Relaxed structures: amorphous Ba31Hf28Si21Nb20 oxide

A learned potential made each cell by melting and quenching, and DFT then relaxed it at 0 K.

A cell of the glass, with its volume free (Ba11Hf10Nb8O65Si7), relaxed in r2SCAN+rVV10:
101
Lattice="11.7077 0 0 0 11.7077 0 0 0 11.7077" pbc="T T T"
Si 5.741 3.465 0.074
O 4.632 2.282 0.185
Hf 9.076 2.714 0.182
Ba 10.348 10.554 0.318
O 3.39 0.059 0.682
O 7.101 2.784 0.679
Ba 2.742 5.441 0.741
O 10.261 1.259 0.766
O 5.27 4.767 0.871
Hf 2.838 9.822 0.994
O 9.095 4.577 1.212
Ba 1.113 1.599 1.507
O 2.725 7.864 1.516
O 6.995 9.67 1.651
O 10.902 6.426 1.949
O 1.109 10.4 1.976
Ba 5.411 0.422 2.321
Si 10.229 4.992 2.288
O 11.206 3.685 2.412
O 5.651 7.53 2.572
O 8.344 7.632 2.725
O 3.989 9.936 2.717
O 2.634 3.261 2.792
Si 6.964 8.476 2.773
Ba 6.767 5.021 2.893
O 11.027 9.101 3.237
Hf 3.675 7.993 3.267
Si 0.813 9.695 3.437
O 3.16 5.975 3.525
O 9.249 2.509 3.576
O 9.571 5.289 3.791
Hf 10.125 7.425 3.769
O 6.615 2.113 3.999
O 1.899 8.664 4.044
Nb 2.681 4.345 4.241
Nb 10.98 3.138 4.349
O 6.762 9.115 4.287
O 0.49 1.765 4.411
O 0.684 4.574 4.392
O 0.856 10.856 4.582
Nb 8.259 1.538 4.878
O 4.526 3.984 4.861
O 8.113 11.39 4.919
O 6.477 6.533 5.265
O 4.453 8.204 5.289
O 11.453 6.797 5.366
Si 6.078 8.082 5.395
O 9.153 8.22 5.363
O 4.495 0.904 5.491
Hf 5.484 2.482 5.707
O 10.056 1.559 5.776
Hf 11.597 0.252 5.867
O 10.661 3.992 6.041
Ba 3.286 10.523 5.975
O 2.214 4.465 6.222
Hf 8.458 9.878 6.284
O 7.547 2.444 6.367
Nb 0.405 5.378 6.399
Ba 8.626 5.769 6.448
O 10.346 10.557 6.479
O 6.612 8.806 6.773
Ba 4.324 5.848 7.033
O 1.14 0.26 7.387
O 5.337 3.469 7.536
O 1.635 6.575 7.54
Ba 11.417 8.43 7.709
O 10.892 5.697 7.84
O 7.84 11.216 7.922
O 8.831 8.471 8.085
Ba 9.72 2.632 8.234
O 6.778 6.359 8.244
O 2.051 9.529 8.222
O 0.501 2.963 8.487
Nb 7.163 8.021 8.791
Si 5.261 2.874 9.011
Si 1.979 6.428 9.143
O 3.69 11.183 9.098
O 5.858 1.362 9.172
Nb 1.421 11.146 9.156
O 3.409 7.24 9.278
O 5.716 9.232 9.29
O 3.703 2.51 9.379
O 2.489 4.887 9.417
Nb 7.354 0.071 9.624
Hf 3.641 9.193 9.641
O 11.431 10.714 9.591
Nb 1.769 3.079 9.725
O 0.824 6.91 10.125
O 8.497 1.358 10.219
O 5.924 3.812 10.155
O 1.876 1.041 10.267
O 9.729 3.768 10.416
Hf 4.078 0.756 10.644
O 8.108 10.334 10.628
O 7.45 7.769 10.675
Ba 10.182 6.116 10.814
O 2.056 9.915 10.784
O 5.877 11.389 11.071
O 1.147 3.508 11.377
Hf 6.432 9.394 11.436
O 4.448 9.087 11.537

A cell of the glass, with its volume free (Ba11Hf10Nb6O62Si8), relaxed in r2SCAN+rVV10:
97
Lattice="11.3061 0 0 0 11.3061 0 0 0 11.3061" pbc="T T T"
Si 2.269 6.003 0.068
O 3.859 6.503 0.178
Hf 7.068 9.359 0.281
O 2.827 0.367 0.382
O 6.842 7.188 0.414
O 7.032 2.029 0.461
O 10.832 0.617 0.582
O 5.93 11.035 0.625
O 8.672 4.664 0.687
O 8.877 9.732 1.093
O 4.53 2.677 1.225
Nb 1.237 0.09 1.301
O 1.116 9.599 1.26
O 1.693 2.381 1.482
Nb 7.112 5.64 1.604
O 1.773 6.375 1.573
Si 6.042 2.499 1.743
O 10.355 7.731 2.201
O 6.714 3.861 2.314
Ba 8.911 0.907 2.37
Ba 10.766 5.143 2.386
Hf 3.614 6.831 2.442
O 6.931 8.909 2.392
O 5.458 6.077 2.645
O 3.674 8.675 2.606
O 8.222 6.431 2.825
Nb 8.81 8.581 2.801
Ba 4.516 11.017 2.795
O 6.329 1.506 2.971
O 1.454 0.251 3.163
Hf 1.671 2.404 3.447
O 10.818 2.543 3.593
O 9.676 10.136 3.624
O 1.849 4.363 3.798
Ba 1.029 8.887 3.845
O 3.411 1.861 4.261
O 2.836 6.723 4.295
Ba 5.536 3.394 4.749
O 0.288 6.3 4.69
Si 1.747 5.627 4.835
O 8.572 8.275 4.756
Ba 6.074 7.595 5.012
Si 10.664 2.123 5.187
O 9.622 0.844 5.281
O 6.846 10.45 5.278
O 0.981 1.864 5.516
O 4.22 10.826 5.479
Hf 8.867 10.138 5.556
O 4.609 5.591 5.932
Hf 2.845 0.982 6.048
O 10.169 3.32 6.146
O 7.333 5.392 6.165
O 1.59 10.653 6.286
Si 5.639 10.965 6.268
O 2.07 5.135 6.358
Ba 9.69 6.44 6.466
O 5.831 1.242 6.64
O 10.473 9.269 6.587
O 3.476 2.999 6.769
Nb 3.825 4.875 7.346
O 7.577 8.034 7.301
Ba 8.367 1.907 7.434
O 5.785 3.751 7.441
O 8.378 10.627 7.522
Si 6.794 5.039 7.622
O 5.592 10.075 7.643
Nb 0.395 10.22 7.615
O 3.356 0.726 7.95
O 10.937 0.69 7.85
Ba 0.703 3.63 8.011
O 1.504 8.545 8.151
O 0.228 6.173 8.312
Hf 4.81 2.107 8.366
O 5.676 6.014 8.362
O 3.013 6.307 8.464
Nb 7.316 9.368 8.486
O 7.999 4.656 8.661
Si 1.535 7.006 8.683
O 3.753 3.537 9.307
O 6.699 2.141 9.43
O 0.395 10.404 9.609
Ba 3.491 10.073 9.661
O 9.546 2.488 9.849
Hf 10.973 1.032 9.917
O 5.706 8.598 9.942
O 8.31 8.682 9.947
O 1.334 1.971 9.979
O 7.264 11.006 9.994
O 4.7 1.127 10.198
Hf 5.491 6.594 10.293
Hf 7.9 3.624 10.418
O 1.556 7.071 10.359
Si 6.297 0.858 10.66
O 6.289 4.854 10.977
Ba 10.66 8.435 11.015
Hf 2.984 2.552 11.121
O 2.082 4.459 11.069

A cell of the glass, with its volume free (Ba11Hf10Nb8O65Si7), relaxed in r2SCAN+rVV10:
101
Lattice="11.5035 0 0 0 11.5035 0 0 0 11.5035" pbc="T T T"
O 0.932 4.365 0.132
O 2.528 8.916 0.11
O 5.153 1.119 0.513
O 9.675 4.501 0.507
O 11.196 1.805 0.683
O 4.614 6.496 0.745
O 7.786 2.012 0.825
Ba 3.398 3.557 0.837
O 9.639 7.143 0.882
Si 8.609 8.408 0.892
O 2.404 0.727 1.235
Nb 0.638 0.269 1.291
Nb 6.196 5.964 1.33
O 7.149 7.849 1.362
O 6.091 4.043 1.496
Si 9.49 5.665 1.601
Hf 11.122 3.53 1.679
Si 2.555 9.145 1.711
O 9.131 9.473 2.026
O 3.816 10.163 2.03
Hf 4.634 0.533 2.274
O 1.142 9.894 2.281
Hf 7.649 3.064 2.502
O 8.135 5.395 2.466
O 10.818 5.508 2.539
O 6.296 10.567 2.58
O 2.741 7.926 2.717
O 9.608 2.919 2.865
O 11.025 0.19 3.002
O 6.306 1.639 3.094
O 3.827 2.241 3.117
O 1.026 3.062 3.065
O 3.142 5.097 3.322
O 5.65 6.195 3.352
Nb 7.849 9.957 3.398
Ba 1.059 6.616 4.023
Nb 0.393 10.434 4.12
Si 4.422 5.627 4.241
Ba 4.708 8.93 4.244
Hf 2.548 3.415 4.3
O 7.382 8.498 4.338
O 1.911 11.265 4.646
O 4.589 0.221 4.704
Hf 5.322 2.207 4.749
O 8.593 11.059 4.653
O 7.453 3.18 4.767
O 4.746 4.178 4.965
O 0.05 8.818 4.98
Ba 10.697 2.311 5.085
Ba 8.196 6.067 5.307
O 3.965 6.683 5.373
O 1.361 4.381 5.62
O 3.336 2.187 5.722
O 10.945 11.234 5.777
Nb 3.242 0.165 6.159
O 10.683 6.465 6.178
Si 7.568 2.74 6.38
O 3.549 9.892 6.442
O 6.089 2.098 6.65
O 6.648 10.778 6.585
O 8.623 1.544 6.654
Hf 8.752 10.98 6.745
O 9.164 8.933 6.957
O 10.385 3.87 7.078
Hf 11.172 8.187 7.139
O 1.492 0.719 7.193
O 7.819 4.09 7.2
Hf 0.411 5.159 7.253
Si 0.207 11.235 7.265
O 0.837 9.8 7.648
O 1.253 7.023 7.715
O 4.205 0.659 7.802
Ba 3.83 7.601 7.815
Ba 4.218 3.491 8.031
O 10.375 0 8.128
Nb 5.89 11.231 8.23
O 1.786 4.272 8.55
O 5.5 5.699 8.605
O 7.917 10.494 8.675
Hf 9.26 4.192 8.754
O 8.291 6.168 8.808
O 10.451 8.105 9.04
Hf 8.513 8.551 8.965
O 4.901 9.936 9.053
O 10.999 5.207 9.22
Si 6.743 6.253 9.444
O 6.608 7.904 9.393
O 10.585 2.679 9.55
O 6.429 0.892 9.648
O 7.861 3.134 9.838
Ba 2.469 11.205 9.845
Nb 0.731 3.465 9.944
O 2.015 2.181 10.181
Ba 9.403 0.545 10.487
O 5.076 3.416 10.457
Ba 0.454 7.111 10.763
Nb 6.485 2.363 10.897
O 6.916 5.812 11.018
O 8.585 9.138 10.968
O 0.239 10.839 11.296
Ba 5.388 9.196 11.495

A cell of the glass, with its volume free (Ba11Hf10Nb6O62Si8), relaxed in r2SCAN+rVV10:
97
Lattice="11.4372 0 0 0 11.4372 0 0 0 11.4372" pbc="T T T"
Si 0.727 2.465 0.109
Ba 3.774 11.379 0.106
O 5.967 1.443 0.222
O 8.605 1.752 0.177
Ba 10.402 11.262 0.282
O 2.263 2.309 0.594
O 2.491 5.686 0.555
Ba 4.52 3.714 0.677
O 10.346 6.45 0.693
Si 7.353 1.129 1.017
O 3.232 8.843 0.975
O 8.29 8.326 1.143
O 7.657 10.944 1.095
O 11.431 1.904 1.503
Ba 9.367 3.995 1.508
Si 9.747 7.728 1.472
O 10.777 9.007 1.491
O 5.178 6.934 1.702
O 1.344 10.944 1.746
Hf 1.41 8.955 1.822
O 7.392 1.873 2.512
O 3.455 1.126 2.558
Nb 1.653 1.376 2.621
O 7.532 5.516 2.646
Nb 4.412 8.461 2.566
O 0.798 7.113 2.7
O 5.447 9.93 2.674
O 4.783 4.467 3.095
O 9.587 7.357 3.093
Nb 5.979 5.813 3.414
O 2.715 8.911 3.447
O 1.562 3.125 3.619
Ba 7.961 9.756 3.562
Si 11.031 7.106 3.795
Ba 2.51 5.501 3.855
O 9.197 3.613 4.05
O 9.371 0.612 4.186
O 5.06 7.508 4.167
Nb 8.155 1.877 4.309
O 1.321 0.72 4.374
O 11.02 5.567 4.39
Ba 3.933 11.163 4.675
O 11.287 8.363 4.772
O 6.725 0.601 4.917
Si 10.103 4.413 5.134
O 6.373 5.45 5.295
Hf 1.338 2.476 5.525
O 10.951 3.283 5.893
O 3.244 1.911 6.047
O 2.451 7.275 6.035
O 7.853 2.649 6.067
O 6.037 9.931 6.113
O 9.23 5.18 6.299
O 1.895 4.321 6.409
Hf 1.032 8.626 6.353
Si 6.677 11.36 6.419
Ba 5.427 7.605 6.708
O 2.266 10.299 6.694
Hf 7.251 4.396 6.796
O 11.397 6.821 6.964
O 8.696 8.47 6.966
O 11.228 10.211 7.239
O 8.137 11.331 7.153
O 5.682 0.817 7.394
O 0.786 1.42 7.352
O 5.329 3.759 7.468
Hf 1.813 5.953 7.499
Hf 4.085 1.94 7.744
Hf 9.506 6.788 7.688
O 7.407 6.211 7.799
Hf 9.379 9.952 7.969
Nb 1.43 11.293 8.057
O 3.768 5.895 8.178
O 1.631 8.161 8.409
Ba 10.777 3.438 8.66
O 7.901 3.839 8.684
Si 4.544 4.565 8.684
O 3.079 0.517 8.787
O 10.46 8.384 9.071
O 3.624 3.326 9.207
O 1.016 5.496 9.278
Ba 7.397 1.512 9.363
O 9.501 5.795 9.423
Si 0.579 8.656 9.558
O 0.798 10.304 9.687
O 5.536 5.083 9.83
O 8.534 10.34 9.773
Nb 7.611 5.556 9.877
O 0.287 1.615 10.246
O 7.18 7.421 10.232
Ba 4.212 7.359 10.6
O 5.509 9.65 10.729
O 1.005 8.014 10.995
Hf 7.354 9.302 11.054
Hf 0.759 5.888 11.221
O 0.112 3.966 11.361
O 7.525 4.639 11.399

A cell of the glass, with its volume free (Ba11Hf10Nb8O65Si7), relaxed in r2SCAN+rVV10:
101
Lattice="11.6597 0 0 0 11.6597 0 0 0 11.6597" pbc="T T T"
O 3.774 3.625 0.047
Nb 10.869 3.212 0.306
O 11.632 5.088 0.307
O 0.364 10.379 0.321
O 7.503 1.712 0.546
O 2.828 0.08 0.641
Hf 4.01 5.467 0.662
O 0.679 2.085 0.878
O 1.982 6.378 1.02
O 7.025 7.826 1.199
O 4.436 7.427 1.287
O 9.318 11.307 1.378
Ba 9.484 8.704 1.472
Ba 2.508 9.231 1.479
Ba 7.992 5.129 1.67
O 5.247 1.334 1.883
O 10.003 3.283 1.882
Si 5.671 8.124 2.03
Si 6.823 1.801 2.054
O 5.192 9.704 2.124
Nb 0.392 6.008 2.303
O 10.253 6.295 2.351
Ba 2.886 2.591 2.53
O 4.211 4.912 2.552
O 7.105 3.163 2.795
O 7.316 0.549 3.023
Hf 5.53 11.34 3.202
O 0.908 4.619 3.323
O 0.903 7.574 3.31
O 5.837 7.506 3.582
O 9.046 9.186 3.907
O 1.755 10.213 3.953
Ba 9.305 2.299 4.242
Hf 4.627 5.633 4.344
O 3.42 7.452 4.287
O 4.167 0.448 4.437
O 1.513 1.675 4.65
O 6.035 10.081 4.664
O 10.278 11.618 4.722
Hf 1.82 8.467 4.911
Hf 2.329 0.04 5.128
O 6.402 5.092 5.089
O 4.065 3.885 5.168
Nb 5.076 8.533 5.228
Nb 9.81 9.997 5.271
O 7.023 2.021 5.622
O 11.393 8.875 5.762
Ba 1.212 3.917 5.937
O 3.581 9.532 5.857
Nb 5.786 3.279 6.095
O 4.69 6.632 6.226
O 10.041 4.087 6.281
O 8.552 6.468 6.384
O 11.163 6.424 6.696
O 6.21 8.435 6.691
O 8.499 10.146 6.688
Si 9.78 5.559 6.904
Hf 6.641 6.312 6.928
O 1.636 7.833 6.919
O 1.592 11.248 6.949
Ba 6.006 11.561 6.86
Si 0.02 7.909 7.107
O 4.886 2.253 7.339
O 6.577 4.319 7.515
O 10.62 11.349 7.728
Si 0.51 0.117 8.011
O 0.501 1.762 8.013
O 2.169 3.793 8.312
O 11.007 8.608 8.41
O 9.555 5.387 8.522
Ba 3.815 8.368 8.5
Nb 8.969 10.535 8.521
Ba 9.455 2.744 8.599
O 8.107 0.421 8.847
O 6.108 6.6 8.867
Si 1.314 2.743 9.145
O 7.49 9.397 9.141
Ba 4.505 4.246 9.179
O 5.185 10.86 9.201
O 0.436 6.012 9.402
O 0.819 11.149 9.501
O 2.197 1.702 10.038
O 0.061 3.322 9.982
Si 6.269 10.04 10.058
O 1.827 8.473 10.304
Hf 11.613 9.382 10.316
O 9.731 10.35 10.35
Hf 10.207 5.851 10.356
O 3.239 6.186 10.358
Hf 6.676 7.115 10.721
O 5.49 8.753 10.663
Nb 1.462 6.637 10.763
O 8.634 6.94 10.887
Ba 4.694 1.188 10.982
O 10.104 1.481 11.025
O 9.36 4.154 10.995
O 7 10.925 11.214
O 11.252 7.616 11.295
Hf 1.198 0.518 11.423
O 5.901 5.503 11.524
Nb 8.707 0.292 11.555

A cell of the glass, with its volume free (Ba11Hf10Nb6O62Si8), relaxed in r2SCAN+rVV10:
97
Lattice="11.4798 0 0 0 11.4798 0 0 0 11.4798" pbc="T T T"
O 3.257 1.047 0.05
Si 0.198 2.86 0.036
Ba 3.675 3.547 0.108
Si 8.909 7.835 0.077
Ba 9.107 0.013 0.343
O 6.303 4.363 0.35
O 3.524 7.38 0.313
O 3.818 10.077 0.317
O 0.916 7.744 0.398
Hf 0.18 5.785 0.587
O 11.032 1.664 0.829
Si 6.824 2.902 0.76
Nb 2.18 9.249 0.837
Hf 4.856 0.237 1.047
O 1.161 3.825 0.991
O 5.537 2.084 1.323
O 6.648 10.689 1.361
O 9.054 8.29 1.624
O 0.975 10.347 1.599
O 8.018 2.923 1.841
O 5.734 8.074 2.119
O 10.388 5.486 2.211
O 1.698 6.026 2.203
Hf 3.684 6.859 2.204
Ba 7.562 5.955 2.399
O 3.981 4.838 2.467
O 2.753 8.603 2.762
O 4.544 10.682 2.844
O 2.703 2.528 2.893
Nb 6.277 9.65 2.905
Ba 0.572 0.98 3.093
Nb 2.01 4.186 3.085
Ba 10.975 8.139 3.188
O 9.069 0.879 3.504
O 0.217 3.64 3.63
Si 10.521 4.789 3.7
O 8.046 9.887 3.694
Hf 7.792 2.502 3.804
O 6.46 4.034 3.976
O 6.31 1.116 4.085
O 9.143 4.057 4.097
O 4.612 6.749 4.106
O 10.512 10.563 4.45
Si 8.94 11.027 4.398
Hf 3.425 9.758 4.49
Hf 4.697 4.675 4.556
O 2.566 4.817 4.745
O 5.492 9.337 4.714
O 10.854 5.949 4.751
O 1.413 9.968 4.791
O 7.54 7.029 5.089
O 3.486 0.058 5.257
Hf 5.004 1.224 5.505
O 4.385 3.033 5.747
Hf 5.791 7.466 5.655
Si 0.074 10.113 5.676
O 8.144 2.273 5.919
O 8.478 11.15 5.972
O 5.386 5.551 6.248
O 11.031 8.696 6.158
Ba 1.232 6.696 6.315
O 3.475 8.59 6.253
Ba 8.309 4.884 6.417
Si 7.872 0.953 6.801
O 11.458 11.268 6.836
O 6.224 0.797 7.056
O 5.631 8.069 7.643
O 1.619 4.64 7.834
Si 4.089 8.608 7.785
O 11.069 2.625 7.913
Ba 4.221 4.247 8.036
O 10.304 5.225 8.299
Ba 9.706 9.447 8.285
Nb 0.292 0.93 8.436
O 8.294 0.864 8.361
O 2.078 0.581 8.523
O 6.69 3.482 8.567
O 3.22 7.458 8.634
O 4.11 9.976 8.618
O 0.381 7.81 8.7
Nb 0.215 4.217 8.89
O 4.45 1.855 9.049
Hf 6.491 1.639 9.19
O 10.823 11.476 9.63
Hf 3.618 0.147 9.758
Nb 1.679 7.594 9.87
O 0.954 2.529 10.082
Ba 8.304 4.818 10.175
O 1.3 5.647 10.287
O 1.915 9.434 10.336
O 5.615 0.081 10.503
O 8.769 9.135 10.579
Ba 5.787 8.678 10.694
O 7.466 2.13 10.93
O 10.714 4.095 10.933
O 10.091 6.742 11.175
O 7.538 6.953 11.358
